Relaxed point defects in Hg2BeTe3 (Cmc21)

Each is one defect in a periodic cell, named by the atoms that it adds and removes. Nearby atoms may have rearranged, and its site needn't be the most stable one. Unless it was free, the lattice is the bulk crystal's, which may come from another functional.

One interstitial Br atom (Be12BrHg24Te36), relaxed in r2SCAN+rVV10 with the lattice free:
73
Lattice="-13.1554 0.011 0.0301 0.033 0.0165 -14.336 -19.6743 -11.5816 -21.4457" pbc="T T T"
Te -26.328 -10.396 -33.335
Te -21.708 -10.134 -32.956
Te -17.761 -10.165 -32.918
Te -19.697 -8.751 -29.728
Te -28.322 -9.14 -29.325
Te -24.336 -9.051 -29.345
Hg -17.652 -10.375 -28.63
Be -26.31 -10.274 -28.59
Hg -21.853 -10.124 -28.533
Te -19.693 -6.869 -26.202
Te -26.186 -10.621 -26.139
Te -14.609 -6.635 -25.953
Te -17.765 -10.23 -25.789
Te -21.741 -10.244 -25.733
Te -10.917 -6.196 -25.729
Hg -28.372 -9.311 -24.972
Be -19.76 -9.039 -25.037
Hg -24.184 -8.925 -25.015
Te -19.838 -8.853 -22.564
Te -13.057 -4.822 -22.595
Te -28.347 -9.264 -22.167
Te -24.372 -9.077 -22.184
Te -21.506 -5.287 -22.179
Br -17.677 -6.034 -21.654
Be -26.306 -10.382 -21.477
Hg -10.864 -6.332 -21.467
Hg -17.777 -10.356 -21.398
Hg -21.965 -10.344 -21.447
Be -19.68 -6.729 -21.345
Hg -14.647 -6.702 -21.315
Te -13.137 -2.86 -18.994
Te -19.867 -6.793 -18.887
Te -4.606 -2.539 -18.772
Te -15.115 -6.267 -18.588
Te -11.155 -6.262 -18.641
Te -8.525 -2.407 -18.635
Hg -17.73 -5.26 -17.931
Be -13.118 -5.046 -17.891
Hg -24.207 -8.978 -17.842
Be -19.776 -8.97 -17.84
Hg -15.326 -8.99 -17.833
Hg -8.708 -5.098 -17.813
Te -6.52 -0.989 -15.463
Te -13.072 -4.842 -15.424
Te -21.654 -5.271 -14.977
Te -17.732 -5.343 -15.044
Te -15.126 -1.455 -15.041
Te -11.139 -1.462 -15.03
Hg -15.175 -6.421 -14.466
Hg -17.625 -2.634 -14.395
Be -19.713 -6.588 -14.32
Be -13.131 -2.667 -14.309
Hg -8.59 -2.539 -14.292
Hg -11.006 -6.376 -14.203
Te -13.16 -2.897 -11.835
Te -8.523 -2.323 -11.47
Te -4.619 -2.066 -11.52
Hg -17.183 -5.971 -11.115
Be -6.642 -0.937 -10.755
Be -13.007 -5.082 -10.724
Hg -21.494 -5.012 -10.669
Hg -11.088 -1.317 -10.702
Hg -15.125 -1.233 -10.668
Te -18.084 -3.935 -9.479
Te -6.644 -0.817 -8.284
Te -11.101 -1.506 -7.873
Te -14.954 -1.262 -7.871
Hg -4.349 -2.185 -7.224
Be -13.105 -2.659 -7.116
Hg -8.539 -2.581 -7.13
Hg -15.335 -1.413 -3.55
Be -6.54 -1.244 -3.619
Hg -11.083 -1.347 -3.516
